Relaxed surfaces of TbCrO4 (I41/amd)

Miller indices refer to the conventional cell with roughly a = 7.1 Å, c = 6.3 Å. A slab's termination, or an adsorbate's site, needn't be the most stable one. Unless it was free, the lattice is the bulk crystal's, which may come from another functional.

A (100) slab (6 Cr, 24 O and 6 Tb atoms, net moment 6 μB), relaxed in r2SCAN+rVV10:
36
Lattice="6.2414 0 0 0 7.1122 0 0 0 25.1001" pbc="T T F"
O 2.752 1.778 7.729
O 3.489 5.334 7.729
O 5.021 0.491 8.878
Cr 3.899 1.778 8.893
O 5.021 3.065 8.878
O 1.22 4.047 8.878
Cr 2.343 5.334 8.893
O 1.22 6.621 8.878
Tb 0.813 1.778 9.114
Tb 5.429 5.334 9.114
O 2.876 1.778 10.262
O 3.366 5.334 10.262
O 0.36 1.778 11.25
O 5.881 5.334 11.25
O 4.386 0.467 12.55
Tb 2.363 1.778 12.55
Cr 5.46 1.778 12.55
O 4.386 3.089 12.55
O 1.855 4.024 12.55
Cr 0.782 5.334 12.55
Tb 3.878 5.334 12.55
O 1.855 6.645 12.55
O 0.36 1.778 13.851
O 5.881 5.334 13.851
O 2.876 1.778 14.838
O 3.366 5.334 14.838
Tb 0.813 1.778 15.986
Tb 5.429 5.334 15.986
O 5.021 0.491 16.222
Cr 3.899 1.778 16.207
O 5.021 3.065 16.222
O 1.22 4.047 16.222
Cr 2.343 5.334 16.207
O 1.22 6.621 16.222
O 2.752 1.778 17.371
O 3.489 5.334 17.371

A (310) slab (10 Cr, 40 O and 10 Tb atoms, net moment 10 μB), relaxed in r2SCAN+rVV10:
60
Lattice="6.2414 0 0 -3.1207 11.2454 0 0 0 27.975" pbc="T T F"
O -0.438 8.118 7.733
O 1.972 9.491 8.415
O 0.303 4.632 8.838
Cr 0.763 8.437 8.827
Tb 3.889 8.29 9.1
O 1.792 7.129 9.278
O 4.267 6.172 9.522
O 5.853 1.241 9.944
Cr -0.767 4.984 10.009
O -0.274 8.895 10.124
Tb 2.302 5.067 10.183
O 4.286 3.786 10.4
O 1.853 2.843 10.613
Cr 0.754 1.621 11.048
O 3.451 9.072 11.098
Tb 3.913 1.705 11.254
O 0.205 5.402 11.327
O 1.884 0.411 11.428
O 1.255 10.807 11.926
O 2.747 5.815 12.205
O -0.25 2.068 12.347
Tb -0.771 9.549 12.304
Cr 2.335 9.555 12.317
O 1.248 8.32 12.709
O -1.27 7.422 13.016
O 3.478 2.428 13.279
Cr 3.889 6.185 13.445
Tb 0.747 6.192 13.469
O 3.442 10.038 13.509
O -1.266 4.964 13.904
O 1.266 4.032 14.071
Tb -0.747 2.804 14.506
Cr 2.353 2.811 14.53
O -0.321 10.204 14.466
O 2.763 6.568 14.696
O 1.27 1.574 14.958
O 4.993 0.677 15.266
O 0.25 6.928 15.628
Tb -2.35 10.693 15.671
Cr 0.786 10.687 15.658
O 3.495 3.181 15.77
O 1.866 9.435 16.049
O -1.884 8.586 16.547
O -0.205 3.594 16.648
Tb 2.328 7.291 16.721
Cr -0.754 7.375 16.927
O -0.33 11.169 16.877
O 4.389 6.153 17.362
O 1.956 5.21 17.575
Tb 3.939 3.929 17.792
O 0.274 0.101 17.851
Cr 0.767 4.013 17.966
O 0.389 7.755 18.031
O 1.974 2.824 18.453
O 4.449 1.868 18.697
Tb 2.352 0.706 18.874
Cr 5.478 0.559 19.148
O -0.303 4.364 19.137
O 1.149 10.751 19.56
O 0.438 0.878 20.242
